Relaxed structures from a DFT study of Ge on Al's site at the top of the slip by 1/6[11-2] on (111) in Al (Fm-3m)

They can include metastable forms and reference structures, such as a clean host or a free molecule. Learned potentials proposed many of the starting structures, and made any amorphous part.

A guest at one site (Al119Ge), relaxed in r2SCAN with the slip held:
120
Lattice="8.4746 -4.8928 0 0 9.7857 0 -0.5367 1.3211 23.1766" pbc="T T T"
Al 5.65 -1.632 1.098
Al 1.412 0.816 1.098
Al 4.237 0.815 1.098
Al 7.062 0.816 1.098
Al 0 3.262 1.099
Al 2.824 3.263 1.098
Al 5.649 3.262 1.099
Al 1.412 5.709 1.098
Al 4.238 5.708 1.098
Al 7.062 5.709 1.097
Al 0 8.154 1.098
Al 2.825 8.155 1.098
Al 4.238 -0.816 3.403
Al 7.064 -0.816 3.402
Al -0.001 1.63 3.403
Al 2.825 1.631 3.402
Al 5.651 1.631 3.402
Al 1.413 4.079 3.403
Al 4.238 4.078 3.402
Al 7.06 4.076 3.402
Al 0 6.524 3.405
Al 2.825 6.526 3.402
Al 5.65 6.524 3.405
Al 1.411 8.97 3.403
Al 7.065 -2.449 5.715
Al 2.826 0 5.707
Al 5.654 -0.002 5.71
Al 1.414 2.447 5.707
Al 4.235 2.445 5.708
Al 7.059 2.445 5.715
Al 0.002 4.892 5.714
Al 2.825 4.898 5.71
Al 5.647 4.891 5.716
Al 1.412 7.343 5.715
Al 4.238 7.341 5.714
Al -0.005 9.783 5.711
Al 5.658 -1.635 8.018
Al 1.401 0.809 8.001
Al 4.25 0.807 8.002
Al 7.067 0.811 8.022
Al 0.007 3.257 8.024
Al 2.823 3.278 8.002
Al 5.642 3.258 8.024
Al 1.413 5.718 8.018
Al 4.236 5.715 8.021
Al 7.058 5.702 8.023
Al -0.007 8.154 8.023
Al 2.824 8.163 8.024
Al 4.25 -0.837 10.335
Al 7.063 -0.819 10.339
Al -0.004 1.626 10.344
Ge 2.838 1.638 10.304
Al 5.657 1.626 10.343
Al 1.4 4.1 10.334
Al 4.236 4.086 10.343
Al 7.056 4.074 10.346
Al -0.002 6.526 10.34
Al 2.823 6.526 10.339
Al 5.651 6.521 10.341
Al 1.406 8.969 10.344
Al 5.117 -1.938 12.731
Al 7.948 -1.941 12.722
Al 0.852 0.492 12.749
Al 3.696 0.511 12.721
Al 6.526 0.503 12.726
Al 2.29 2.945 12.721
Al 7.937 2.945 12.734
Al 5.123 2.958 12.739
Al 0.88 5.401 12.731
Al 3.699 5.401 12.727
Al 6.519 5.401 12.734
Al 2.294 7.853 12.722
Al 7.936 -3.57 15.05
Al 3.701 -1.123 15.043
Al 6.527 -1.126 15.045
Al 2.29 1.322 15.042
Al 5.113 1.32 15.047
Al 7.937 1.318 15.046
Al 0.878 3.767 15.043
Al 3.7 3.768 15.047
Al 2.288 6.216 15.045
Al 5.111 6.215 15.046
Al 0.876 8.657 15.05
Al 6.526 3.768 15.05
Al 6.524 -2.756 17.354
Al 2.289 -0.309 17.353
Al 5.113 -0.31 17.351
Al 7.939 -0.311 17.354
Al 0.877 2.137 17.353
Al 3.7 2.136 17.353
Al 6.526 2.137 17.353
Al 2.288 4.584 17.351
Al 5.113 4.583 17.353
Al 7.939 4.583 17.355
Al 0.875 7.028 17.354
Al 3.7 7.031 17.353
Al 5.113 -1.941 19.663
Al 7.938 -1.941 19.662
Al 0.876 0.505 19.662
Al 3.701 0.505 19.662
Al 6.526 0.506 19.662
Al 2.288 2.953 19.662
Al 5.113 2.952 19.661
Al 7.938 2.952 19.664
Al 0.875 5.399 19.662
Al 3.7 5.399 19.662
Al 6.525 5.398 19.663
Al 2.288 7.845 19.662
Al 7.938 -3.572 21.967
Al 3.7 -1.125 21.967
Al 6.525 -1.126 21.967
Al 2.288 1.32 21.966
Al 5.114 1.321 21.966
Al 7.938 1.321 21.967
Al 0.875 3.768 21.967
Al 3.701 3.768 21.967
Al 6.525 3.768 21.967
Al 2.288 6.215 21.967
Al 5.113 6.214 21.967
Al 0.876 8.66 21.967

A guest at one site (Al119Ge), relaxed in r2SCAN with the slip held:
120
Lattice="8.4746 -4.8928 0 0 9.7857 0 -0.5367 1.3211 23.1766" pbc="T T T"
Al 5.651 -1.632 1.097
Al 1.412 0.816 1.097
Al 4.238 0.815 1.097
Al 7.062 0.816 1.101
Al 0 3.262 1.098
Al 2.825 3.262 1.097
Al 5.648 3.261 1.097
Al 1.413 5.71 1.096
Al 4.238 5.708 1.101
Al 7.061 5.708 1.098
Al -0.001 8.154 1.098
Al 2.825 8.154 1.098
Al 4.241 -0.817 3.403
Al 7.065 -0.816 3.406
Al 0.002 1.63 3.399
Al 2.823 1.63 3.399
Al 5.647 1.63 3.406
Al 1.413 4.082 3.403
Al 4.235 4.076 3.406
Al 7.058 4.075 3.402
Al 0 6.527 3.406
Al 2.825 6.526 3.406
Al 5.652 6.523 3.406
Al 1.413 8.971 3.399
Al 7.069 -2.45 5.717
Al 2.835 -0.005 5.695
Al 5.654 -0.004 5.715
Al 4.23 2.442 5.718
Al 7.057 2.444 5.713
Al 1.413 2.458 5.695
Al 0.002 4.898 5.714
Al 2.824 4.899 5.714
Al 5.645 4.889 5.714
Al 1.412 7.347 5.717
Al 4.242 7.338 5.714
Al -0.011 9.78 5.694
Al 5.65 -1.63 8.024
Ge 1.413 0.816 7.995
Al 4.253 0.816 8.024
Al 7.063 0.815 8.021
Al -0.008 3.275 8.022
Al 2.832 3.276 8.024
Al 5.649 3.261 8.021
Al 1.413 5.708 8.024
Al 4.238 5.709 8.021
Al 7.046 5.709 8.02
Al -0.007 8.14 8.02
Al 2.832 8.141 8.023
Al 4.228 -0.81 10.337
Al 7.056 -0.814 10.342
Al 5.657 1.635 10.339
Al 1.413 4.067 10.338
Al 4.244 4.081 10.34
Al 7.072 4.083 10.331
Al 0.001 6.516 10.339
Al 2.823 6.517 10.342
Al 5.644 6.529 10.338
Al -0.006 1.634 10.351
Al 2.83 1.633 10.358
Al 1.413 8.964 10.35
Al 5.112 -1.939 12.726
Al 7.936 -1.939 12.729
Al 0.88 0.508 12.728
Al 3.701 0.503 12.736
Al 6.525 0.507 12.726
Al 2.287 2.954 12.736
Al 5.111 2.951 12.725
Al 7.938 2.953 12.721
Al 0.876 5.397 12.727
Al 3.702 5.397 12.727
Al 6.527 5.397 12.721
Al 2.288 7.842 12.729
Al 7.937 -3.572 15.043
Al 3.701 -1.127 15.046
Al 6.525 -1.125 15.045
Al 2.287 1.321 15.048
Al 5.114 1.322 15.045
Al 7.937 1.322 15.043
Al 0.875 3.769 15.046
Al 3.702 3.767 15.044
Al 6.526 3.768 15.042
Al 2.288 6.214 15.045
Al 5.113 6.213 15.043
Al 0.875 8.66 15.044
Al 6.525 -2.756 17.351
Al 2.288 -0.311 17.353
Al 5.113 -0.309 17.353
Al 7.937 -0.309 17.352
Al 0.875 2.137 17.353
Al 3.701 2.137 17.352
Al 6.526 2.136 17.353
Al 2.288 4.583 17.353
Al 5.113 4.583 17.352
Al 7.938 4.583 17.351
Al 0.876 7.03 17.352
Al 3.701 7.028 17.353
Al 5.113 -1.941 19.661
Al 7.937 -1.941 19.661
Al 0.875 0.505 19.661
Al 3.701 0.505 19.661
Al 6.526 0.506 19.661
Al 2.289 2.952 19.661
Al 5.113 2.952 19.661
Al 7.938 2.952 19.661
Al 0.876 5.399 19.661
Al 3.701 5.399 19.662
Al 6.525 5.398 19.661
Al 2.288 7.844 19.661
Al 7.938 -3.572 21.966
Al 3.7 -1.126 21.966
Al 6.525 -1.125 21.967
Al 2.288 1.32 21.966
Al 5.113 1.322 21.966
Al 7.938 1.321 21.966
Al 0.875 3.769 21.966
Al 3.701 3.768 21.966
Al 6.526 3.767 21.966
Al 2.289 6.213 21.966
Al 5.113 6.214 21.966
Al 0.876 8.66 21.966

A guest at one site (Al119Ge), relaxed in r2SCAN with the slip held:
120
Lattice="8.4746 -4.8928 0 0 9.7857 0 -0.5367 1.3211 23.1766" pbc="T T T"
Al 5.652 -1.632 1.1
Al 1.412 0.817 1.095
Al 4.239 0.814 1.101
Al 7.064 0.814 1.101
Al 0.002 3.261 1.095
Al 2.823 3.261 1.095
Al 5.648 3.262 1.1
Al 1.413 5.711 1.101
Al 4.236 5.707 1.101
Al 7.06 5.707 1.1
Al 0 8.158 1.1
Al 2.824 8.157 1.1
Al 4.242 -0.818 3.406
Al 7.069 -0.819 3.409
Al -0.009 1.626 3.391
Al 2.833 1.627 3.391
Al 5.654 1.627 3.406
Al 1.413 4.087 3.391
Al 4.23 4.073 3.409
Al 7.058 4.075 3.405
Al 0.001 6.529 3.406
Al 2.824 6.529 3.405
Al 5.646 6.52 3.406
Al 1.412 8.978 3.409
Al 7.046 -2.446 5.715
Al 2.833 -0.014 5.715
Al 5.65 0 5.715
Ge 1.411 2.446 5.718
Al 4.253 2.446 5.714
Al 7.062 2.447 5.714
Al -0.008 4.907 5.714
Al 2.833 4.906 5.713
Al 5.65 4.893 5.714
Al 1.413 7.34 5.715
Al 4.238 7.339 5.714
Al -0.008 9.772 5.715
Al 5.645 -1.627 8.022
Al 1.413 0.805 8.037
Al 4.231 0.819 8.019
Al 7.058 0.818 8.021
Al -0.01 3.267 8.037
Al 2.834 3.267 8.036
Al 5.654 3.265 8.021
Al 1.412 5.701 8.019
Al 4.242 5.71 8.022
Al 7.069 5.712 8.02
Al 0.001 8.149 8.022
Al 2.825 8.149 8.022
Al 4.236 -0.814 10.337
Al 7.06 -0.815 10.337
Al 0.001 1.632 10.344
Al 2.824 1.632 10.344
Al 5.648 1.632 10.337
Al 1.412 4.077 10.343
Al 4.24 4.08 10.337
Al 7.063 4.078 10.337
Al 0 6.522 10.337
Al 2.825 6.522 10.337
Al 5.651 6.524 10.337
Al 1.412 8.967 10.337
Al 5.112 -1.941 12.725
Al 7.938 -1.94 12.727
Al 0.876 0.505 12.727
Al 3.701 0.506 12.725
Al 6.526 0.506 12.725
Al 2.288 2.952 12.727
Al 5.113 2.953 12.724
Al 7.937 2.952 12.725
Al 0.876 5.399 12.725
Al 3.701 5.398 12.724
Al 6.526 5.398 12.726
Al 2.288 7.845 12.725
Al 7.938 -3.572 15.043
Al 3.7 -1.126 15.044
Al 6.525 -1.125 15.042
Al 2.288 1.32 15.043
Al 5.113 1.322 15.043
Al 7.938 1.321 15.043
Al 0.876 3.768 15.044
Al 3.701 3.768 15.042
Al 6.525 3.767 15.044
Al 2.289 6.214 15.043
Al 5.112 6.214 15.043
Al 0.876 8.661 15.043
Al 6.525 -2.756 17.351
Al 2.288 -0.31 17.35
Al 5.113 -0.31 17.35
Al 7.937 -0.31 17.351
Al 0.876 2.136 17.351
Al 3.701 2.137 17.35
Al 6.526 2.137 17.351
Al 2.289 4.583 17.351
Al 5.113 4.583 17.351
Al 7.938 4.582 17.351
Al 0.876 7.03 17.35
Al 3.7 7.03 17.351
Al 5.113 -1.941 19.66
Al 7.938 -1.941 19.66
Al 0.876 0.506 19.661
Al 3.7 0.505 19.66
Al 6.526 0.506 19.661
Al 2.288 2.952 19.66
Al 5.113 2.953 19.66
Al 7.938 2.952 19.659
Al 0.875 5.399 19.66
Al 3.701 5.399 19.661
Al 6.526 5.398 19.659
Al 2.289 7.844 19.66
Al 7.937 -3.572 21.966
Al 3.701 -1.126 21.969
Al 6.525 -1.125 21.966
Al 2.288 1.321 21.966
Al 5.114 1.321 21.965
Al 7.938 1.321 21.966
Al 0.875 3.768 21.965
Al 3.701 3.767 21.966
Al 6.526 3.768 21.969
Al 2.288 6.214 21.966
Al 5.112 6.214 21.965
Al 0.876 8.661 21.965

A guest at one site (Al119Ge), relaxed in r2SCAN with the slip held:
120
Lattice="8.4746 -4.8928 0 0 9.7857 0 -0.5367 1.3211 23.1766" pbc="T T T"
Al 5.654 -1.633 1.099
Al 1.404 0.811 1.085
Al 4.245 0.812 1.084
Al 7.066 0.812 1.1
Al 0.007 3.258 1.102
Al 2.825 3.271 1.084
Al 5.643 3.258 1.102
Al 1.413 5.713 1.099
Al 4.237 5.713 1.099
Al 7.059 5.705 1.1
Al -0.004 8.153 1.099
Al 2.825 8.162 1.102
Al 4.245 -0.83 3.406
Al 7.062 -0.815 3.405
Al -0.016 1.631 3.405
Ge 2.825 1.631 3.405
Al 5.666 1.632 3.405
Al 1.404 4.091 3.404
Al 4.246 4.091 3.404
Al 7.062 4.077 3.405
Al 0 6.524 3.405
Al 2.825 6.524 3.405
Al 5.65 6.524 3.405
Al 1.405 8.956 3.406
Al 7.059 -2.443 5.714
Al 2.824 -0.01 5.729
Al 5.643 0.004 5.711
Al 7.066 2.45 5.714
Al 1.404 2.45 5.729
Al 4.246 2.451 5.728
Al -0.004 4.895 5.714
Al 2.825 4.885 5.711
Al 5.654 4.895 5.714
Al 1.414 7.334 5.714
Al 4.236 7.334 5.714
Al 0.007 9.79 5.711
Al 5.648 -1.63 8.02
Al 1.414 0.817 8.026
Al 4.236 0.817 8.026
Al 7.06 0.816 8.021
Al -0.001 3.262 8.02
Al 2.825 3.26 8.026
Al 5.652 3.264 8.021
Al 1.412 5.706 8.021
Al 4.237 5.706 8.021
Al 7.064 5.709 8.021
Al 0.002 8.156 8.021
Al 2.824 8.153 8.02
Al 4.237 -0.816 10.34
Al 7.062 -0.815 10.34
Al -0.001 1.631 10.34
Al 2.825 1.631 10.341
Al 5.651 1.632 10.34
Al 1.412 4.077 10.339
Al 4.239 4.077 10.339
Al 7.063 4.078 10.341
Al 0 6.524 10.338
Al 2.825 6.523 10.34
Al 5.649 6.524 10.337
Al 1.412 8.97 10.34
Al 5.113 -1.941 12.727
Al 7.938 -1.941 12.726
Al 0.876 0.505 12.725
Al 3.701 0.505 12.726
Al 6.525 0.506 12.726
Al 2.288 2.952 12.727
Al 5.114 2.952 12.725
Al 7.938 2.952 12.727
Al 0.875 5.399 12.726
Al 3.701 5.398 12.726
Al 6.525 5.399 12.726
Al 2.288 7.846 12.726
Al 7.938 -3.572 15.043
Al 3.701 -1.126 15.043
Al 6.525 -1.125 15.043
Al 2.288 1.321 15.043
Al 5.113 1.321 15.043
Al 7.938 1.321 15.043
Al 0.875 3.768 15.043
Al 3.701 3.768 15.043
Al 6.526 3.767 15.043
Al 2.288 6.214 15.043
Al 5.113 6.214 15.043
Al 0.876 8.66 15.043
Al 7.938 4.583 17.35
Al 6.526 -2.756 17.351
Al 2.288 -0.31 17.351
Al 5.113 -0.311 17.35
Al 7.938 -0.31 17.351
Al 0.875 2.136 17.351
Al 3.7 2.136 17.351
Al 6.526 2.137 17.351
Al 2.288 4.584 17.351
Al 5.113 4.583 17.351
Al 0.875 7.029 17.35
Al 3.701 7.029 17.35
Al 5.113 -1.941 19.662
Al 7.938 -1.941 19.66
Al 0.875 0.506 19.66
Al 3.7 0.505 19.66
Al 6.527 0.505 19.659
Al 2.288 2.952 19.659
Al 5.113 2.952 19.659
Al 7.938 2.952 19.662
Al 0.876 5.398 19.66
Al 3.7 5.399 19.66
Al 6.524 5.398 19.659
Al 2.288 7.846 19.658
Al 7.936 -3.573 21.968
Al 3.7 -1.123 21.967
Al 6.528 -1.126 21.967
Al 2.288 1.323 21.962
Al 5.114 1.32 21.968
Al 7.94 1.319 21.968
Al 0.878 3.766 21.962
Al 3.699 3.766 21.963
Al 6.523 3.767 21.967
Al 2.288 6.216 21.968
Al 5.111 6.213 21.968
Al 0.876 8.663 21.967

A guest at one site (Al119Ge), relaxed in r2SCAN with the slip held:
120
Lattice="8.4746 -4.8928 0 0 9.7857 0 -0.5367 1.3211 23.1766" pbc="T T T"
Al 5.65 -1.631 1.099
Ge 1.414 0.816 1.101
Al 4.253 0.815 1.099
Al 7.062 0.815 1.099
Al -0.008 3.276 1.098
Al 2.833 3.276 1.098
Al 5.65 3.262 1.099
Al 1.412 5.708 1.099
Al 4.237 5.708 1.099
Al 7.046 5.708 1.099
Al -0.008 8.141 1.099
Al 2.833 8.14 1.099
Al 4.231 -0.812 3.402
Al 7.058 -0.813 3.404
Al -0.008 1.635 3.419
Al 2.833 1.636 3.419
Al 5.654 1.634 3.404
Al 1.412 4.07 3.402
Al 4.242 4.079 3.405
Al 7.069 4.081 3.402
Al 0.001 6.519 3.405
Al 2.824 6.519 3.405
Al 5.646 6.527 3.404
Al 1.412 8.961 3.419
Al 7.061 -2.446 5.712
Al 2.823 0.001 5.718
Al 5.648 0.001 5.713
Al 1.412 2.445 5.718
Al 4.239 2.448 5.713
Al 7.064 2.448 5.713
Al 0 4.891 5.713
Al 2.825 4.89 5.713
Al 5.652 4.893 5.713
Al 1.412 7.337 5.712
Al 4.235 7.341 5.712
Al 0.001 9.787 5.718
Al 5.649 -1.63 8.023
Al 1.412 0.815 8.024
Al 4.238 0.816 8.023
Al 7.062 0.816 8.02
Al 0 3.262 8.023
Al 2.826 3.262 8.023
Al 5.651 3.262 8.024
Al 1.412 5.707 8.024
Al 4.237 5.708 8.02
Al 7.062 5.708 8.023
Al 0 8.154 8.023
Al 2.825 8.155 8.023
Al 4.237 -0.816 10.339
Al 7.062 -0.815 10.34
Al 0 1.631 10.34
Al 2.825 1.631 10.34
Al 5.65 1.631 10.34
Al 1.412 4.077 10.339
Al 4.237 4.078 10.34
Al 7.062 4.077 10.339
Al -0.001 6.525 10.34
Al 2.825 6.524 10.34
Al 5.65 6.523 10.34
Al 1.413 8.969 10.34
Al 5.113 -1.941 12.725
Al 7.937 -1.94 12.726
Al 0.876 0.505 12.725
Al 3.7 0.505 12.725
Al 6.526 0.506 12.725
Al 2.289 2.952 12.726
Al 5.113 2.952 12.726
Al 7.938 2.952 12.725
Al 0.876 5.399 12.726
Al 3.7 5.399 12.726
Al 6.525 5.398 12.726
Al 2.289 7.844 12.725
Al 7.938 -3.572 15.043
Al 3.7 -1.126 15.042
Al 6.526 -1.125 15.043
Al 2.288 1.321 15.042
Al 5.113 1.322 15.042
Al 7.938 1.321 15.042
Al 0.875 3.768 15.042
Al 3.7 3.768 15.043
Al 6.526 3.767 15.042
Al 2.289 6.213 15.042
Al 5.113 6.214 15.042
Al 0.876 8.661 15.043
Al 5.114 -0.31 17.349
Al 0.876 2.136 17.349
Al 5.112 4.583 17.349
Al 0.876 7.03 17.349
Al 6.525 -2.756 17.35
Al 2.288 -0.31 17.35
Al 7.938 -0.31 17.35
Al 3.701 2.137 17.35
Al 6.526 2.137 17.353
Al 2.288 4.583 17.35
Al 7.937 4.583 17.351
Al 3.701 7.029 17.353
Al 5.115 -1.942 19.661
Al 7.94 -1.942 19.656
Al 0.876 0.507 19.656
Al 3.702 0.505 19.662
Al 6.528 0.504 19.662
Al 2.287 2.951 19.657
Al 5.111 2.952 19.661
Al 7.938 2.955 19.661
Al 0.876 5.401 19.662
Al 3.699 5.397 19.662
Al 6.524 5.397 19.662
Al 2.288 7.847 19.661
Al 7.93 -3.576 21.953
Al 3.705 -1.127 21.966
Al 6.532 -1.129 21.969
Al 2.296 1.317 21.953
Al 5.117 1.318 21.967
Al 7.939 1.326 21.966
Al 0.876 3.777 21.953
Al 3.693 3.763 21.969
Al 6.521 3.766 21.966
Al 2.288 6.219 21.966
Al 5.109 6.21 21.967
Al 0.876 8.668 21.969
